Relaxed structures from a DFT study of randomly placed V atoms on Si sites in VSi2 (P6222); 5.8 per 100 lattice sites, or 9% of the Si sites

They can include metastable forms, forms that only their symmetry keeps from distorting, and reference structures, such as a clean host or a free molecule. Many lattices were held, and may come from another functional. Learned potentials proposed many of the starting structures, and made any amorphous part.

A periodic cell (115 Si and 74 V atoms), relaxed in PBEsol with the lattice free:
189
Lattice="-11.2958 3.9239 0.0044 2.261 3.9144 -12.7758 -6.7638 -11.7393 -6.3833" pbc="T T T"
V -5.651 -5.877 -18.151
V -10.183 -5.884 -18.082
V -12.515 -4.599 -18.106
V -8.021 -4.618 -18.106
Si -14.684 -3.225 -18.093
Si -9.003 -6.5 -15.96
Si -11.293 -5.186 -15.961
Si -6.756 -5.218 -16
V -13.558 -3.852 -15.968
V -4.497 -3.888 -15.969
Si -6.775 -2.652 -15.974
Si -11.308 -2.636 -16.008
Si -2.256 -2.631 -15.983
Si -13.544 -1.261 -15.956
Si -4.519 -1.274 -15.982
V -11.3 -0.004 -16.024
V -6.775 -0.026 -15.963
V -6.773 -7.816 -15.928
V -4.491 -6.405 -15.93
V -9.021 -3.886 -15.92
Si -9.061 -1.243 -15.944
Si -5.627 -4.611 -13.852
Si -7.846 -3.277 -13.863
V -10.154 -2.012 -13.888
Si -7.912 4.607 -13.864
Si -7.902 -8.457 -13.814
Si -10.125 -7.179 -13.834
Si -5.546 -7.215 -13.819
V -12.392 -5.871 -13.818
V -7.882 -5.884 -13.823
V -14.558 -4.584 -13.827
Si -10.175 -4.543 -13.825
Si -12.371 -3.267 -13.827
Si -3.336 -3.27 -13.823
V -14.606 -1.954 -13.754
V -5.646 -1.953 -13.849
V -1.164 -1.905 -13.845
Si -12.352 -0.633 -13.829
Si -8.065 -0.583 -13.807
Si -3.441 -0.615 -13.841
Si -5.737 0.683 -13.824
Si -1.115 0.667 -13.823
V -10.278 0.794 -13.779
V -7.973 2.012 -13.839
V -3.389 1.966 -13.82
V 1.124 1.97 -13.783
Si -10.204 3.323 -13.803
Si -5.684 3.295 -13.841
V -7.826 -1.973 -11.765
Si -10.124 -8.462 -11.719
Si -5.585 -8.476 -11.721
Si -12.429 -7.191 -11.702
Si -7.91 -7.179 -11.699
V -5.621 -5.875 -11.692
V -10.143 -5.845 -11.716
Si -7.842 -4.559 -11.745
Si -12.416 -4.546 -11.695
Si -3.332 -4.533 -11.669
Si -14.683 -3.272 -11.667
Si -5.622 -3.28 -11.73
Si -10.141 -3.197 -11.709
V -12.429 -1.945 -11.676
V -3.361 -1.942 -11.714
V -10.197 -0.659 -11.708
Si -5.62 -0.621 -11.708
Si -1.099 -0.605 -11.678
Si -12.347 0.673 -11.717
V -7.836 0.7 -11.71
Si -3.404 0.655 -11.698
V -5.627 1.995 -11.688
V -1.123 1.992 -11.693
Si -7.882 3.297 -11.693
Si -3.363 3.287 -11.699
Si 1.166 3.326 -11.672
Si -10.184 4.594 -11.673
Si -5.672 4.585 -11.718
Si -1.14 4.584 -11.732
V -7.92 5.883 -11.696
V -14.678 -5.877 -11.647
V -10.139 2.045 -11.64
V -8.95 -1.408 -9.672
Si -6.764 -10.506 -9.59
Si -9.012 -9.1 -9.606
V -11.278 -7.837 -9.607
V -6.761 -7.84 -9.587
Si -13.528 -6.551 -9.571
Si -4.504 -6.553 -9.566
Si -9.053 -6.52 -9.577
Si -15.81 -5.18 -9.563
Si -11.265 -5.17 -9.582
Si -6.751 -5.197 -9.599
V -13.526 -3.895 -9.559
V -8.998 -3.944 -9.633
V -4.509 -3.911 -9.571
Si -11.218 -2.564 -9.571
Si -6.735 -2.64 -9.599
Si -2.245 -2.627 -9.583
Si -4.505 -1.279 -9.579
V -2.261 0.016 -9.57
Si -9.043 1.171 -9.598
Si -4.517 1.282 -9.561
Si 0 1.299 -9.573
Si -6.826 2.6 -9.58
Si -2.256 2.654 -9.567
V -9.046 3.927 -9.558
V -4.523 3.905 -9.564
Si -6.79 5.273 -9.568
Si -9.038 6.628 -9.554
Si -13.537 -1.258 -9.545
V -11.327 0.047 -9.532
V -6.763 -0.038 -9.526
Si -11.297 2.657 -9.534
V -10.146 -9.786 -7.515
V -5.659 -9.756 -7.474
Si -7.951 -8.459 -7.468
Si -14.639 -7.177 -7.454
V -7.886 -5.867 -7.469
V -12.406 -5.848 -7.487
Si -14.694 -4.534 -7.464
Si -5.668 -4.544 -7.456
Si -12.348 -3.27 -7.451
Si -7.922 -3.219 -7.503
Si -7.948 -0.633 -7.464
Si -10.125 0.622 -7.467
V -3.388 1.958 -7.454
Si -10.184 3.293 -7.45
Si -5.683 3.272 -7.456
V -10.158 5.865 -7.452
Si -12.389 -8.466 -7.443
Si -10.16 -7.159 -7.439
Si -5.625 -7.183 -7.446
V -10.064 -4.608 -7.416
Si -3.36 -3.273 -7.443
V -10.154 -1.955 -7.407
V -5.634 -1.961 -7.436
V -1.128 -1.961 -7.444
V -14.67 -1.945 -7.442
Si -12.444 -0.629 -7.419
Si -3.406 -0.644 -7.448
Si -5.627 0.639 -7.423
Si -1.099 0.635 -7.44
V -7.912 1.975 -7.446
Si -7.889 4.589 -7.428
V -14.664 -5.859 -5.367
Si -7.93 -4.555 -5.35
Si -12.376 -4.55 -5.351
V -10.146 1.971 -5.373
Si -5.656 -8.499 -5.324
Si -12.458 -7.21 -5.314
Si -7.975 -7.214 -5.332
V -10.196 -5.887 -5.277
V -5.659 -5.868 -5.324
Si -3.363 -4.552 -5.306
Si -14.718 -3.266 -5.34
Si -5.675 -3.284 -5.32
Si -10.164 -3.22 -5.282
V -3.403 -1.959 -5.324
V -12.452 -1.945 -5.331
V -7.879 -1.941 -5.35
Si -1.099 -0.653 -5.309
Si -10.132 -0.632 -5.311
Si -5.617 -0.644 -5.314
Si -7.922 0.623 -5.331
Si -3.401 0.641 -5.335
Si -12.43 0.681 -5.318
V -5.642 1.96 -5.327
V -1.114 1.962 -5.327
Si -7.876 3.272 -5.326
Si -10.186 4.537 -5.3
V -4.516 -3.902 -3.184
Si -11.313 -2.623 -3.178
Si -6.788 -2.63 -3.188
Si -2.24 -2.613 -3.175
V -9.027 -1.433 -3.193
Si -13.537 -1.303 -3.176
Si -4.522 -1.294 -3.187
V -11.301 -0.006 -3.213
V -6.786 -0.011 -3.178
V -2.262 -0.014 -3.221
Si -9.043 1.237 -3.227
Si -4.52 1.268 -3.217
V -11.263 2.507 -3.169
Si -6.768 2.634 -3.208
V -9.028 3.893 -3.184
Si -3.409 -0.636 -1.065
Si -5.623 0.627 -1.074
Si -1.094 0.609 -1.105
V -7.877 1.972 -1.103
Si -10.139 3.299 -1.04

A periodic cell (115 Si and 74 V atoms), relaxed in PBEsol with the lattice free:
189
Lattice="-2.2594 3.9307 12.7841 11.2798 -3.9157 6.3846 6.7615 11.7466 0.0111" pbc="T T T"
Si 1.027 0.663 1.027
Si 5.641 8.463 1.05
V 3.336 1.932 1.087
Si 3.333 4.534 1.087
V 5.619 5.854 1.089
Si 4.507 -1.29 3.183
V 2.26 -0.02 3.186
Si 0.023 1.314 3.211
Si 4.506 1.267 3.186
Si 2.249 2.638 3.209
Si 6.789 2.584 3.222
V 4.513 3.931 3.202
Si 2.251 5.185 3.202
Si 6.766 5.182 3.191
Si 4.528 6.599 3.23
Si 9.027 6.564 3.209
V 6.78 7.828 3.179
V 11.271 7.82 3.226
Si 9.009 9.105 3.222
V 4.524 9.234 3.155
Si 6.743 10.461 3.152
V 7.866 -1.915 5.334
Si 5.63 -0.638 5.314
Si 3.396 0.638 5.314
V 1.124 1.975 5.343
V 5.625 1.956 5.328
Si 7.885 3.242 5.349
Si 3.364 3.28 5.326
Si 12.37 3.269 5.327
Si 5.677 4.545 5.306
Si 10.181 4.545 5.336
V 7.917 5.826 5.274
V 3.394 5.873 5.337
V 12.43 5.886 5.341
Si 5.684 7.218 5.344
Si 14.732 7.179 5.303
Si 3.448 8.494 5.334
Si 12.438 8.466 5.331
V 5.627 9.816 5.307
V 10.156 9.792 5.337
Si 7.858 11.118 5.291
Si 10.127 -0.602 5.355
V 7.809 0.692 5.352
V 10.118 1.985 5.371
Si 1.163 4.571 5.357
Si 10.099 7.188 5.37
Si 7.867 8.474 5.356
Si 5.665 12.401 5.358
V 16.857 7.073 7.345
V 3.391 1.963 7.444
Si 5.684 3.285 7.448
Si 3.363 4.572 7.442
V 5.643 5.842 7.428
V 14.647 5.844 7.412
V 7.822 7.09 7.437
Si 14.739 8.486 7.449
V 3.342 9.825 7.431
V 7.928 9.832 7.431
Si 10.19 11.12 7.44
Si 7.848 12.383 7.442
V 10.159 -1.896 7.521
V 12.343 -0.665 7.454
Si 7.915 -0.616 7.496
Si 5.676 0.648 7.454
Si 10.147 0.664 7.51
V 7.923 1.985 7.532
V 12.399 1.965 7.463
Si 1.149 3.28 7.464
Si 10.179 3.29 7.494
Si 14.691 3.268 7.483
Si 7.896 4.556 7.454
Si 12.385 4.552 7.457
V 1.145 5.898 7.464
V 10.152 5.867 7.489
Si 12.445 7.204 7.458
Si 3.475 7.278 7.49
V 5.785 8.546 7.477
Si 10.103 8.455 7.476
V 12.408 9.766 7.472
Si 5.611 11.071 7.482
V 5.629 13.693 7.478
V 4.504 3.926 9.529
V 4.459 9.237 9.54
V 9.015 11.752 9.533
Si 9.014 -1.251 9.63
V 6.763 0.02 9.609
Si 4.509 1.288 9.568
Si 9.021 1.286 9.63
Si 2.255 2.64 9.571
Si 11.288 2.641 9.614
Si 6.745 2.673 9.631
V -0.007 3.907 9.584
V 9.03 3.899 9.615
V 13.538 3.926 9.614
Si 2.251 5.201 9.577
Si 6.801 5.231 9.571
Si 11.282 5.203 9.599
Si 13.548 6.531 9.581
Si 4.55 6.579 9.595
Si 9.026 6.569 9.579
V 6.809 7.822 9.634
V 11.305 7.839 9.587
V 2.233 7.853 9.63
V 15.802 7.865 9.616
Si 9.006 9.149 9.597
Si 13.548 9.113 9.591
Si 6.717 10.4 9.587
Si 11.288 10.482 9.576
V 4.476 11.791 9.601
Si 6.778 12.994 9.612
V 11.276 0.011 9.657
Si 7.911 0.661 11.728
V 5.609 1.974 11.728
V 10.142 1.972 11.731
Si -1.255 3.297 11.721
Si 3.371 3.289 11.694
Si 7.829 3.326 11.733
Si 12.398 3.288 11.729
Si 1.121 4.551 11.703
Si 10.17 4.562 11.705
V 5.533 4.666 11.687
V 3.357 5.884 11.72
V 7.884 5.914 11.703
V 12.396 5.889 11.718
Si 10.117 7.211 11.703
Si 14.65 7.177 11.698
Si 3.414 8.474 11.734
Si 12.425 8.492 11.713
V 10.16 9.799 11.722
V 14.654 9.796 11.734
V 7.979 11.039 11.708
Si 3.387 11.058 11.724
Si 12.369 11.134 11.72
Si 5.701 12.359 11.728
Si 10.132 12.405 11.699
V 7.884 13.723 11.735
Si 10.128 -0.631 11.751
Si 1.052 7.193 11.756
Si 5.617 7.204 11.758
Si 7.934 8.494 11.78
V 5.674 9.757 11.76
Si 7.914 -0.625 13.821
Si 5.596 0.662 13.829
V 3.379 1.974 13.848
V 7.898 1.978 13.83
Si 1.125 3.293 13.837
Si 5.677 3.303 13.824
Si 10.183 3.291 13.824
Si 3.391 4.562 13.823
Si 7.87 4.622 13.845
Si 12.383 4.569 13.839
V 10.156 5.886 13.794
Si 12.408 7.205 13.836
Si 14.618 8.483 13.83
V 12.384 9.812 13.84
Si 5.673 11.109 13.849
Si 10.116 11.126 13.849
Si 10.13 0.652 13.856
V 5.625 5.88 13.89
Si 3.393 7.197 13.868
Si 7.907 7.195 13.872
Si 5.611 8.467 13.88
Si 10.109 8.461 13.886
V 7.887 9.798 13.922
Si 7.874 12.398 13.858
V 5.639 13.711 13.851
Si 9.008 1.283 15.946
Si 11.286 2.649 15.949
V 4.512 3.918 15.933
V 9.028 3.914 15.947
Si 13.496 9.115 15.94
V 13.515 11.745 15.922
Si 6.769 2.627 15.985
Si 6.775 5.21 16.024
Si 11.269 5.22 15.97
V 9.019 6.401 15.977
Si 13.517 6.547 15.973
V 6.767 7.841 15.982
V 11.275 7.814 16.002
Si 9.028 9.069 16.021
Si 11.26 10.484 15.981
Si 15.77 10.487 15.968
Si 11.256 13.034 15.97
V 10.092 2.001 18.025
V 14.668 9.717 18.042
V 7.793 0.8 18.101
Si 10.124 4.622 18.094
V 12.414 5.869 18.137
Si 12.431 8.44 18.093

A periodic cell (115 Si and 74 V atoms), relaxed in PBEsol with the lattice free:
189
Lattice="-4.5183 -0.0004 12.7611 11.3051 -3.8962 6.3842 6.7967 11.7381 0.0066" pbc="T T T"
Si 1.115 0.625 1.046
V 3.358 1.95 1.069
Si 3.275 4.542 1.061
Si 5.63 8.469 1.059
V 7.911 9.78 1.065
V 4.535 -1.433 3.183
V 2.272 -0.017 3.185
Si 0.031 1.318 3.191
Si 4.55 1.26 3.215
Si 2.263 2.638 3.193
V 6.781 2.601 3.178
V 4.504 3.913 3.191
Si 2.253 5.178 3.199
V 6.753 5.387 3.21
Si 9.038 6.529 3.214
Si 4.499 6.556 3.204
V 11.272 7.803 3.199
V 6.791 7.867 3.2
Si 9.06 9.121 3.214
Si 4.515 9.178 3.166
Si 6.8 10.469 3.185
Si 5.667 -0.673 5.3
Si 1.11 -0.641 5.321
Si 10.215 -0.638 5.337
Si -1.104 0.639 5.325
Si 3.432 0.611 5.31
Si 7.928 0.688 5.336
V 1.138 1.948 5.328
V 10.155 2.003 5.339
Si 3.368 3.264 5.331
Si 7.894 3.284 5.309
Si 12.467 3.265 5.317
Si 1.166 4.54 5.319
Si 5.686 4.531 5.305
Si 10.22 4.576 5.34
V 12.448 5.871 5.282
Si 5.658 7.138 5.329
Si 10.148 7.196 5.331
Si 14.668 7.252 5.291
V 3.391 8.492 5.29
Si 7.948 8.47 5.345
Si 12.437 8.553 5.285
V 5.686 9.781 5.314
V 7.965 -1.926 5.385
V 5.642 1.959 5.378
V 3.376 5.864 5.368
V 7.924 5.885 5.383
V 10.162 9.79 5.377
V 12.352 -0.741 7.388
Si 1.109 0.64 7.449
V -1.127 1.947 7.448
Si 1.171 3.263 7.434
Si 12.439 4.632 7.438
V 1.159 5.841 7.41
V 10.168 5.889 7.435
V 14.719 5.901 7.388
Si 12.459 7.205 7.398
Si 16.996 7.2 7.445
Si 5.611 8.463 7.433
Si 10.155 8.468 7.449
V 10.157 -1.966 7.469
V 5.661 -1.938 7.46
Si 3.426 -0.632 7.466
Si 7.966 -0.6 7.475
Si 5.641 0.626 7.454
Si 10.252 0.671 7.452
V 3.411 1.952 7.451
V 7.941 1.962 7.465
V 12.456 2.042 7.498
Si 5.694 3.283 7.458
Si 10.221 3.317 7.474
Si 14.739 3.323 7.457
Si 3.389 4.542 7.465
Si 7.899 4.543 7.453
V 5.68 5.865 7.467
Si 3.425 7.182 7.457
Si 7.946 7.195 7.484
Si 14.679 8.463 7.478
V 3.397 9.773 7.494
V 7.922 9.783 7.46
Si 5.687 11.1 7.457
V 13.567 3.934 9.545
V 13.586 6.452 9.545
V 11.322 7.823 9.524
Si 6.789 -2.655 9.576
Si 4.535 -1.28 9.571
Si 9.049 -1.261 9.602
V -2.258 0.03 9.571
V 2.264 0.004 9.56
V 6.791 0.001 9.582
V 11.305 0.033 9.624
Si -0.004 1.296 9.569
Si 4.532 1.281 9.57
Si 9.064 1.288 9.573
Si 2.276 2.638 9.567
Si 6.796 2.634 9.577
Si 11.303 2.676 9.605
V 0.033 3.908 9.56
V 4.534 3.912 9.581
V 9.056 3.921 9.573
Si 2.285 5.205 9.572
Si 6.803 5.193 9.575
Si 11.299 5.278 9.598
Si 4.544 6.547 9.583
Si 9.064 6.551 9.58
V 2.302 7.81 9.614
V 6.787 7.841 9.573
V 15.86 7.858 9.591
Si 4.541 9.099 9.594
Si 9.072 9.099 9.58
Si 6.795 10.473 9.573
V 3.405 -1.962 11.694
V 7.906 -1.958 11.703
Si 1.107 -0.613 11.668
Si 5.634 -0.639 11.689
Si 10.159 -0.624 11.737
Si -1.099 0.647 11.694
Si 3.413 0.636 11.674
Si 7.949 0.64 11.685
V 1.116 1.982 11.68
V 5.655 1.966 11.684
V 10.195 1.97 11.693
Si -1.282 3.349 11.701
Si 3.364 3.296 11.696
Si 7.904 3.274 11.684
Si 12.457 3.287 11.712
Si 1.148 4.578 11.698
Si 5.687 4.562 11.698
Si 10.211 4.557 11.744
V 3.428 5.867 11.714
V 7.943 5.864 11.685
V 10.251 7.122 11.735
Si 14.714 7.134 11.701
Si 1.142 7.19 11.691
Si 5.661 7.197 11.708
Si 7.985 8.45 11.668
Si 12.458 8.436 11.68
Si 3.445 8.453 11.73
V 5.693 9.776 11.694
Si 3.399 11.08 11.694
V 12.463 5.848 11.773
Si 7.896 -3.278 13.811
V 5.691 -1.925 13.808
Si 3.403 -0.672 13.817
Si -1.102 -0.638 13.82
Si 7.954 -0.606 13.82
Si 1.125 0.689 13.829
Si 5.619 0.652 13.794
V 3.397 1.949 13.758
V 7.887 1.953 13.778
Si 1.128 3.292 13.826
Si 5.677 3.275 13.814
Si 7.881 4.549 13.806
V 1.1 5.877 13.795
V 5.669 5.881 13.817
Si 3.404 7.137 13.85
Si 7.981 7.206 13.816
Si 12.444 7.205 13.845
Si 5.653 8.506 13.832
Si 10.198 8.477 13.837
V 7.929 9.796 13.754
Si 10.169 0.689 13.863
Si 10.162 3.205 13.86
Si 3.35 4.537 13.882
Si 12.457 4.509 13.889
V 10.181 5.844 13.897
Si 6.781 -2.625 15.922
Si 9.019 -1.176 15.949
V 6.742 -0.019 15.903
Si 4.489 1.306 15.933
V 9.043 3.998 15.927
Si 6.784 5.187 15.943
V 9.096 9.256 15.948
Si 4.531 -1.27 15.971
V 2.29 0.03 15.953
V 9.08 1.454 16.009
V 11.351 2.526 15.953
Si 6.812 2.585 15.951
V 4.566 3.909 15.969
Si 11.346 5.183 15.987
Si 9.057 6.614 15.958
Si 13.58 6.564 15.971
V 11.335 7.833 15.958
V 7.924 -1.999 18.027
Si 5.689 -3.269 18.073
V 7.758 0.764 18.094
V 10.224 2.013 18.149
Si 10.231 4.569 18.057
V 12.464 5.893 18.095
